Relaxed point defects in WMo2C3 (P4/mmm)

Each is one defect in a periodic cell, named by the atoms that it adds and removes. Nearby atoms may have rearranged, and its site needn't be the most stable one. Unless it was free, the lattice is the bulk crystal's, which may come from another functional.

Cu in place of one W atom (C27CuMo18W8), relaxed in r2SCAN:
54
Lattice="4.1942 -8.3884 0 8.3884 0 -4.2127 0 4.1942 8.4255" pbc="T T T"
Mo 6.311 -0.002 -2.226
C 8.43 0.028 -2.208
Mo 8.394 -2.096 -2.102
Mo 8.485 -6.368 -1.956
C 8.356 -4.216 -1.998
Mo 10.478 -4.186 -1.985
Mo 6.32 -4.062 -2.017
C 4.194 0.001 -1.966
Cu 6.296 -6.289 0.002
C 8.371 -6.328 0.024
W 10.656 -6.325 -0.002
C 4.221 -6.247 -0.02
C 6.333 -4.248 0.01
C 10.486 -4.193 0.016
W 2.135 -2.245 -0.012
C 4.198 -2.092 0.001
C 8.371 -2.059 0.002
W 6.257 -1.941 0.013
C 6.345 0.025 0.004
C 2.064 0.059 -0.009
Mo 4.107 -6.207 1.962
C 4.203 -4.189 1.972
C 8.369 -4.234 1.977
Mo 6.309 -4.094 2.005
Mo 2.076 -0.122 2.015
C 4.184 0.023 1.978
Mo 10.494 -4.191 2.107
Mo 8.38 -2.147 2.06
C 8.393 0.002 2.106
Mo 4.337 2.013 2.064
Mo 8.407 2.15 2.149
Mo 4.187 -2.082 2.193
Mo 6.352 -0.016 2.264
C 6.292 -4.194 4.213
C 10.485 -4.192 4.201
W 2.115 -2.051 4.207
C 4.205 -2.093 4.224
W 10.324 -2.057 4.219
C 8.342 -2.03 4.235
C 2.05 0.038 4.167
C 10.438 -0.019 4.212
C 0.055 2.039 4.192
W 6.292 2.049 4.224
C 4.197 2.111 4.204
C 8.415 2.068 4.213
W 2.104 2.179 4.151
W 6.298 -2.186 4.281
C 6.348 -0.037 4.262
Mo 2.042 0.021 6.172
Mo 4.21 2.086 6.236
Mo 6.287 -4.288 6.413
Mo 4.058 -2.012 6.371
C 4.216 -0.019 6.45
C 4.224 -4.151 6.457

Cu in place of one Mo atom (C27CuMo17W9), relaxed in r2SCAN:
54
Lattice="4.1942 -8.3884 0 8.3884 0 -4.2127 0 4.1942 8.4255" pbc="T T T"
C 8.412 -4.234 -2.195
Mo 6.366 -0.14 -2.19
Mo 8.404 -2.288 -2.149
C 8.377 0.036 -2.137
Mo 8.451 -6.268 -1.991
Mo 6.21 -4.215 -2.027
Mo 10.641 -4.123 -2.006
W 6.213 -6.283 -0.082
C 8.383 2.06 -0.063
C 8.387 -6.295 0.01
C 2.221 -4.227 0.024
C 10.622 -4.187 0.012
W 2.208 -2.13 -0.001
C 4.215 -2.117 0.008
W 6.294 -2.085 0.005
C 8.379 -2.115 -0.001
W 10.38 -2.053 0.004
C 1.957 -0.002 -0.013
C 6.425 0.028 -0.045
C 4.201 -6.25 0.07
W 10.55 -6.288 0.093
C 6.171 -4.211 0.054
Mo 8.328 -6.296 2.042
Mo 1.967 -0.071 1.999
Mo 6.34 0.031 2.027
Cu 4.207 -6.288 2.11
C 4.22 -4.225 2.137
C 8.38 -4.19 2.084
Mo 10.392 -4.188 2.119
Mo 4.19 -1.912 2.15
C 8.385 0.021 2.13
Mo 6.26 -4.068 2.213
Mo 8.396 -2.086 2.175
C 4.179 0.046 2.188
Mo 8.384 2.138 2.259
W 10.572 -2.084 4.077
C 6.175 -4.193 4.205
C 10.605 -4.182 4.229
C 4.204 -2.068 4.193
W 6.431 -2.03 4.234
C 1.993 0.04 4.187
C 6.286 0.003 4.218
C 4.153 2.036 4.188
W 6.178 2.034 4.19
C 8.387 2.043 4.229
C 8.444 -2.029 4.26
W 2.014 2.089 4.328
Mo 4.207 -2.164 6.151
C 4.2 -4.193 6.307
Mo 6.394 -4.202 6.315
C 8.411 -4.172 6.293
Mo 2.123 0.007 6.319
C 4.199 -0.014 6.297
Mo 4.201 2.157 6.282

Cu in place of one C atom (C26CuMo18W9), relaxed in r2SCAN:
54
Lattice="4.1942 -8.3884 0 8.3884 0 -4.2127 0 4.1942 8.4255" pbc="T T T"
C 8.381 -4.248 -2.223
Mo 8.39 -2.37 -2.181
Mo 8.334 -6.31 -2.111
Mo 10.484 -4.193 -2.121
Mo 5.996 -0.011 -2.138
Cu 8.409 0.009 -0.172
W 2.144 -2.094 -0.064
C 8.392 -2.009 -0.119
C 6.388 0.001 -0.118
C 8.387 2.027 -0.1
C 4.195 -6.424 0.03
W 6.287 -6.298 -0.046
W 10.464 -6.29 -0.014
C 8.382 -6.228 -0.034
C 6.294 -4.2 -0.029
C 10.517 -4.18 -0.039
C 4.205 -2.129 -0.035
W 6.273 -2.132 -0.029
C 2.008 -0.003 0.025
Mo 10.498 -4.177 1.974
Mo 6.322 -4.122 2.046
Mo 2.425 0.014 2.016
C 4.292 0.044 1.982
C 8.418 0.023 2.013
Mo 8.478 -6.219 2.064
Mo 4.198 -6.018 2.058
C 8.388 -4.167 2.112
C 4.194 -4.137 2.089
Mo 4.266 -2.07 2.102
Mo 8.416 -2.132 2.158
Mo 6.356 0.02 2.213
Mo 8.393 2.136 2.155
C 2.046 0.013 4.069
C 6.321 -4.195 4.183
C 4.189 -2.139 4.171
W 6.302 -2.09 4.19
C 8.398 -2.084 4.196
W 10.504 -2.139 4.174
W 2.082 -2.046 4.186
C 6.275 0.012 4.196
W 2.099 2.102 4.175
C 4.195 2.112 4.176
W 6.281 2.126 4.178
C 8.396 2.227 4.24
C 10.582 -4.192 4.263
Mo 6.243 -4.218 6.205
Mo 4.173 -2.088 6.229
C 4.191 -0.022 6.225
C 4.169 -4.207 6.318
Mo 6.235 -0.066 6.315
Mo 4.113 2.028 6.256
C 4.129 4.157 6.345
Mo 2.087 -0.01 6.419
C 2.104 -0.008 8.406
